Relaxed structures from a DFT study of one Ni atom on free-standing monolayer GaSe with one Se vacancy in the upper face

They can include metastable forms and reference structures, such as a clean host or a free molecule. Learned potentials proposed many of the starting structures, and made any amorphous part.

A slab (Ga32NiSe31, net moment 2 μB), relaxed in r2SCAN+rVV10:
64
Lattice="15.0029 0 0 -7.5014 12.9929 0 0 0 19" pbc="T T F"
Se 7.484 12.984 6.97
Se 5.622 3.247 7.109
Se 9.378 3.249 7.117
Se -1.874 3.269 7.077
Se 1.865 3.26 7.094
Se 0.004 6.511 7.112
Se 3.745 6.499 7.137
Se 7.501 6.499 7.117
Se 11.249 6.496 7.139
Se -5.609 9.738 7.077
Se -1.862 9.743 7.112
Se 1.877 9.747 7.11
Se 5.623 9.767 7.142
Se -3.748 12.98 7.094
Se -0.002 12.989 7.137
Se 3.768 12.982 7.142
Ga 1.82 1.052 8.164
Ga 13.179 1.1 8.245
Ga 7.541 10.866 8.245
Ga 5.609 1.084 8.271
Ga 9.392 1.08 8.258
Ga -0.011 4.344 8.258
Ga 3.742 4.317 8.271
Ga 7.497 4.33 8.272
Ga 11.265 4.319 8.275
Ga -1.871 7.583 8.279
Ga 1.868 7.594 8.286
Ga 5.63 7.596 8.258
Ga 9.372 7.599 8.275
Ga -3.747 10.814 8.258
Ga 0.008 10.816 8.286
Ga 3.735 10.82 8.306
Ga 1.739 1.006 10.621
Ga 13.404 0.979 10.683
Ga 5.578 1.085 10.702
Ga 9.383 1.089 10.681
Ga -0.012 4.332 10.69
Ga 3.727 4.291 10.702
Ga 7.496 4.329 10.703
Ga 11.275 4.287 10.708
Ga -1.877 7.58 10.711
Ga 1.869 7.589 10.721
Ga 5.633 7.583 10.681
Ga 9.349 7.623 10.708
Ga -3.758 10.819 10.69
Ga 0.003 10.819 10.721
Ga 3.719 10.811 10.747
Ga 7.548 11.12 10.683
Ni 5.584 11.887 11.673
Se 3.644 0.003 11.822
Se 7.483 0.007 11.846
Se -1.823 3.172 11.838
Se 1.823 3.157 11.822
Se 3.746 6.479 11.846
Se 11.24 6.491 11.84
Se -5.667 9.83 11.838
Se 5.613 3.242 11.866
Se 9.372 3.245 11.859
Se -0.002 6.488 11.87
Se 7.495 6.496 11.859
Se -1.885 9.75 11.87
Se 1.871 9.743 11.917
Se 11.222 0.125 12.029
Se 5.718 9.658 12.03

A slab (Ga32NiSe31, net moment 2 μB), relaxed in r2SCAN+rVV10:
64
Lattice="15.0029 0 0 -7.5014 12.9929 0 0 0 19" pbc="T T F"
Se 0.013 0.128 6.852
Se 5.444 9.633 6.947
Ni 7.349 10.844 6.867
Se 13.102 3.289 7.242
Se -0.006 6.484 7.231
Se -5.581 9.726 7.193
Se 3.719 12.98 7.202
Se 1.872 3.228 7.295
Se 5.614 3.245 7.263
Se 9.354 3.257 7.257
Se 3.737 6.452 7.31
Se 7.507 6.506 7.274
Se 11.245 6.499 7.299
Se -1.871 9.725 7.267
Se 1.833 9.728 7.252
Se -3.747 12.961 7.278
Se -0.014 12.987 7.259
Ga 13.21 1.02 8.16
Ga 1.771 0.988 8.309
Ga 5.622 7.658 8.348
Ga 3.793 10.778 8.306
Ga 5.619 1.084 8.419
Ga 9.37 1.083 8.391
Ga -0.008 4.338 8.404
Ga 7.48 4.34 8.423
Ga 11.228 4.327 8.419
Ga -1.856 7.564 8.425
Ga 1.853 7.566 8.41
Ga 9.367 7.62 8.421
Ga -3.751 10.789 8.423
Ga -0.006 10.818 8.417
Ga 3.74 4.297 8.451
Ga 7.688 10.806 8.964
Ga 13.081 1.101 10.634
Ga 1.669 0.838 10.795
Ga 5.608 1.089 10.848
Ga 9.36 1.104 10.823
Ga 0.007 4.311 10.829
Ga 11.222 4.326 10.846
Ga 1.877 7.568 10.837
Ga 5.68 7.701 10.809
Ga 0.029 10.819 10.841
Ga 3.828 10.818 10.757
Ga 3.732 4.271 10.874
Ga 7.474 4.348 10.857
Ga -1.839 7.558 10.858
Ga 9.353 7.66 10.87
Ga -3.729 10.781 10.873
Ga 7.663 11.393 11.324
Se 11.322 0.011 11.907
Se 1.8 3.075 11.946
Se 13.143 3.156 11.946
Se 5.62 3.236 12.043
Se 9.358 3.251 12.015
Se -3.752 6.502 11.993
Se 0.024 6.457 12.029
Se 3.784 6.511 11.95
Se 7.489 6.532 11.996
Se -1.828 9.725 12.018
Se 1.943 9.758 11.958
Se 5.712 9.896 12.03
Se -3.81 12.979 11.959
Se 0.004 12.988 12.001
Se -5.573 9.788 12.148

A slab (Ga32NiSe31, net moment 2 μB), relaxed in r2SCAN+rVV10:
64
Lattice="15.0029 0 0 -7.5014 12.9929 0 0 0 19" pbc="T T F"
Se 0.085 0.048 6.917
Se 11.139 0.068 7.111
Se 5.624 9.617 7.11
Se -1.875 3.292 7.245
Se -5.587 9.723 7.249
Se 1.852 9.735 7.239
Se 3.744 -0.001 7.307
Se 7.49 0.013 7.336
Se 1.869 3.25 7.304
Se 5.619 3.246 7.311
Se 9.36 3.248 7.322
Se 0 6.51 7.285
Se 3.754 6.485 7.334
Se 7.491 6.484 7.323
Se 11.248 6.495 7.324
Se -1.867 9.743 7.285
Ni 5.617 11.909 7.617
Ga 13.204 1.139 8.344
Ga 7.586 10.872 8.328
Ga 1.788 1.038 8.393
Ga -0.002 4.352 8.445
Ga 1.872 7.593 8.45
Ga -3.735 10.821 8.447
Ga 3.692 10.799 8.397
Ga 5.602 1.087 8.475
Ga 9.386 1.08 8.486
Ga 3.741 4.312 8.472
Ga 7.487 4.323 8.481
Ga 11.248 4.318 8.46
Ga -1.867 7.587 8.459
Ga 5.626 7.592 8.484
Ga 9.363 7.58 8.461
Ga 0.007 10.821 8.451
Ga 1.51 0.889 10.826
Ga 13.421 1.008 10.806
Ga 3.751 10.831 10.833
Ga 7.571 11.066 10.796
Ga 5.558 1.083 10.903
Ga 9.432 1.084 10.908
Ga -0.012 4.337 10.877
Ga 3.717 4.277 10.901
Ga 7.483 4.319 10.914
Ga 11.272 4.292 10.892
Ga -1.866 7.589 10.891
Ga 1.874 7.602 10.885
Ga 5.651 7.619 10.906
Ga 9.354 7.609 10.894
Ga -3.757 10.821 10.878
Ga 0.015 10.819 10.886
Se 11.421 0.013 11.945
Se 3.582 0.003 11.974
Se 7.5 0.001 12.026
Se 1.794 3.116 11.976
Se -1.832 3.178 12.026
Se -3.751 6.495 12.026
Se 0.008 6.499 12.047
Se 3.747 6.497 12.026
Se -5.667 9.813 12.03
Se -1.875 9.758 12.048
Se 5.711 9.874 11.952
Se 5.601 3.236 12.083
Se 9.385 3.244 12.064
Se 7.5 6.503 12.064
Se 1.899 9.762 12.062

A slab (Ga32NiSe31, net moment 2 μB), relaxed in r2SCAN+rVV10:
64
Lattice="15.0029 0 0 -7.5014 12.9929 0 0 0 19" pbc="T T F"
Se 15.001 0 7.045
Se 7.5 0.003 7.213
Se 5.625 3.249 7.203
Se 9.374 3.249 7.204
Se -1.878 3.26 7.176
Se 1.874 3.26 7.175
Se -0.001 6.502 7.188
Se 3.751 6.496 7.213
Se 7.5 6.495 7.203
Se 11.249 6.496 7.212
Se -5.619 9.739 7.176
Se -1.873 9.742 7.19
Se 1.869 9.742 7.188
Se 5.615 9.739 7.177
Se -3.742 12.987 7.175
Se 3.739 12.987 7.175
Ga 1.842 1.064 8.275
Ga 13.158 1.063 8.277
Ga -0.002 4.336 8.343
Ga -3.749 10.825 8.342
Ga 3.744 10.825 8.343
Ga 7.5 10.865 8.279
Ga 5.615 1.083 8.358
Ga 9.385 1.083 8.358
Ga 3.743 4.323 8.358
Ga 7.499 4.331 8.364
Ga 11.255 4.324 8.359
Ga -1.872 7.581 8.356
Ga 1.869 7.582 8.355
Ga 5.63 7.588 8.359
Ga 9.371 7.588 8.358
Ga -0.001 10.822 8.355
Ga 1.721 0.995 10.712
Ga 13.279 0.994 10.713
Ga 7.5 11.008 10.716
Ga 5.599 1.084 10.79
Ga 9.401 1.084 10.79
Ga -0.001 4.328 10.774
Ga 3.738 4.308 10.791
Ga 7.5 4.331 10.796
Ga 11.262 4.309 10.791
Ga -1.872 7.582 10.788
Ga 1.869 7.583 10.787
Ga 5.639 7.601 10.791
Ga 9.361 7.601 10.791
Ga -3.758 10.831 10.773
Ga -0.002 10.822 10.787
Ga 3.752 10.83 10.775
Ni 0 0.004 11.915
Se 3.675 0.004 11.911
Se 7.5 0 11.936
Se 11.324 0.004 11.912
Se 1.839 3.183 11.911
Se 13.16 3.183 11.911
Se -0.001 6.489 11.945
Se 3.749 6.497 11.936
Se 11.25 6.497 11.937
Se -1.885 9.749 11.944
Se 1.88 9.749 11.946
Se 5.664 9.807 11.911
Se 9.335 9.807 11.912
Se 5.619 3.245 11.954
Se 9.38 3.245 11.954
Se 7.5 6.503 11.955

A slab (Ga32NiSe31, net moment 2 μB), relaxed in r2SCAN+rVV10:
64
Lattice="15.0029 0 0 -7.5014 12.9929 0 0 0 19" pbc="T T F"
Se -0.002 0 6.695
Se 5.627 3.25 7.532
Se 9.373 3.25 7.532
Se -0.002 6.497 7.526
Se 7.5 6.494 7.532
Se -1.877 9.745 7.526
Se 1.874 9.745 7.526
Se 3.718 0.005 7.551
Se 7.5 0.006 7.559
Se 11.281 0.005 7.551
Se 1.862 3.22 7.551
Se 13.137 3.22 7.551
Se 3.754 6.494 7.559
Se 11.246 6.494 7.559
Se 5.644 9.77 7.551
Se 9.356 9.77 7.551
Ga 1.573 0.91 8.425
Ga 13.426 0.91 8.425
Ga 7.5 11.174 8.425
Ga 5.599 1.092 8.695
Ga 9.4 1.092 8.695
Ga -0.002 4.328 8.679
Ga 3.744 4.305 8.695
Ga 7.5 4.332 8.696
Ga 11.256 4.305 8.695
Ga -1.87 7.584 8.69
Ga 1.867 7.584 8.69
Ga 5.645 7.597 8.695
Ga 9.355 7.597 8.695
Ga -3.755 10.83 8.679
Ga -0.002 10.82 8.69
Ga 3.752 10.83 8.679
Ni -0.001 0 10.041
Ga 5.613 1.102 11.123
Ga 9.387 1.102 11.123
Ga -0.002 4.324 11.103
Ga 3.76 4.312 11.123
Ga 7.5 4.332 11.133
Ga 11.24 4.312 11.123
Ga -1.869 7.584 11.123
Ga 1.865 7.584 11.123
Ga 5.647 7.58 11.123
Ga 9.353 7.58 11.123
Ga -3.758 10.831 11.103
Ga -0.002 10.818 11.123
Ga 3.755 10.831 11.103
Ga 1.667 0.964 11.186
Ga 13.333 0.964 11.186
Ga 7.5 11.067 11.185
Se 3.681 0.017 12.235
Se 11.319 0.018 12.235
Se 1.854 3.181 12.235
Se 13.145 3.181 12.235
Se 5.673 9.796 12.234
Se 9.326 9.796 12.235
Se 7.5 0.001 12.271
Se 5.627 3.25 12.305
Se 9.373 3.25 12.305
Se -0.002 6.484 12.286
Se 3.75 6.497 12.271
Se 7.5 6.494 12.305
Se 11.25 6.497 12.271
Se -1.888 9.752 12.286
Se 1.885 9.752 12.286

A slab (Ga32NiSe31, net moment 2 μB), relaxed in r2SCAN+rVV10:
64
Lattice="15.0029 0 0 -7.5014 12.9929 0 0 0 19" pbc="T T F"
Se 14.918 0.051 6.919
Se 3.859 0.063 7.108
Se 9.376 9.617 7.11
Se 1.873 3.294 7.245
Se -1.855 9.732 7.241
Se 5.586 9.725 7.244
Se 7.506 0.012 7.335
Se -1.875 3.248 7.303
Se 5.638 3.248 7.323
Se 9.379 3.247 7.31
Se -0.004 6.508 7.285
Se 3.751 6.497 7.325
Se 7.507 6.485 7.323
Se 11.244 6.485 7.336
Se 1.862 9.741 7.285
Se 3.749 12.99 7.302
Ni -5.623 11.906 7.63
Ga 1.795 1.14 8.338
Ga 7.411 10.867 8.343
Ga 13.208 1.034 8.384
Ga -0.003 4.349 8.443
Ga -3.696 10.794 8.398
Ga 3.733 10.819 8.443
Ga 5.609 1.078 8.483
Ga 9.395 1.087 8.47
Ga 3.751 4.32 8.461
Ga 7.511 4.325 8.481
Ga 11.257 4.312 8.471
Ga -1.875 7.59 8.451
Ga 1.863 7.586 8.46
Ga 5.636 7.586 8.461
Ga 9.371 7.594 8.485
Ga -0.01 10.821 8.45
Ga 13.459 0.885 10.818
Ga 1.611 1.007 10.803
Ga -3.752 10.827 10.835
Ga 7.43 11.113 10.807
Ga 5.573 1.085 10.906
Ga 9.436 1.084 10.899
Ga 0.009 4.331 10.875
Ga 3.73 4.296 10.893
Ga 7.516 4.323 10.914
Ga 11.28 4.278 10.9
Ga -1.875 7.598 10.887
Ga 1.862 7.586 10.892
Ga 5.647 7.618 10.894
Ga 9.347 7.627 10.907
Ga -0.018 10.817 10.886
Ga 3.753 10.816 10.875
Se 9.286 9.882 11.949
Se 3.592 0.009 11.952
Se 7.499 -0.001 12.026
Se 11.406 0 11.975
Se 13.205 3.109 11.974
Se 1.83 3.173 12.027
Se -3.752 6.498 12.026
Se -0.011 6.492 12.049
Se 3.75 6.498 12.026
Se 1.871 9.755 12.049
Se 5.668 9.823 12.027
Se 5.616 3.245 12.063
Se 9.397 3.236 12.081
Se 7.499 6.507 12.064
Se -1.9 9.758 12.062

A slab (Ga32NiSe31), relaxed in r2SCAN+rVV10:
64
Lattice="15.0029 0 0 -7.5014 12.9929 0 0 0 19" pbc="T T F"
Se -1.889 3.287 7.046
Se 1.886 3.286 7.046
Se 5.626 3.217 7.128
Se 9.373 3.217 7.128
Se -0.001 6.502 7.124
Se 3.766 6.497 7.135
Se 11.234 6.497 7.135
Se -1.89 9.724 7.148
Se 1.886 9.724 7.146
Se -3.728 12.932 7.088
Se 3.723 12.932 7.089
Se -0.003 12.957 7.127
Se 7.499 12.99 7.077
Se 7.501 6.474 7.157
Se 5.666 9.735 7.176
Se 9.331 9.736 7.178
Ga 1.905 1.102 8.132
Ga 13.093 1.103 8.13
Ga -0.001 4.324 8.231
Ga 5.619 1.044 8.273
Ga 9.378 1.044 8.272
Ga 3.754 4.326 8.264
Ga 7.499 4.305 8.291
Ga 11.244 4.326 8.265
Ga -1.886 7.56 8.297
Ga 1.884 7.561 8.296
Ga 5.636 7.571 8.327
Ga 9.365 7.571 8.327
Ga -3.784 10.782 8.314
Ga -0.001 10.793 8.297
Ga 3.779 10.781 8.314
Ga 7.498 10.845 8.462
Ga 2.003 1.123 10.582
Ga 12.994 1.124 10.58
Ga 7.499 12.527 10.569
Ga 5.62 1.036 10.706
Ga 9.378 1.036 10.706
Ga -0.001 4.3 10.664
Ga 3.753 4.305 10.7
Ga 7.5 4.291 10.72
Ga 11.247 4.304 10.7
Ga -1.884 7.55 10.729
Ga 1.881 7.551 10.728
Ga -3.829 10.743 10.746
Ga 3.824 10.742 10.746
Ga -0.002 10.777 10.726
Ga 5.64 7.561 10.76
Ga 9.362 7.56 10.76
Ni 7.501 10.375 10.76
Se 1.849 3.179 11.838
Se 13.151 3.178 11.838
Se 5.612 3.198 11.863
Se 9.388 3.198 11.863
Se -0.001 6.441 11.86
Se 3.74 6.442 11.885
Se 7.501 6.429 11.899
Se 11.26 6.44 11.887
Se -1.882 9.714 11.886
Se 1.878 9.713 11.887
Se -3.799 12.956 11.861
Se -0.002 12.951 11.874
Se 3.794 12.956 11.86
Se 5.659 9.689 11.952
Se 9.342 9.687 11.954
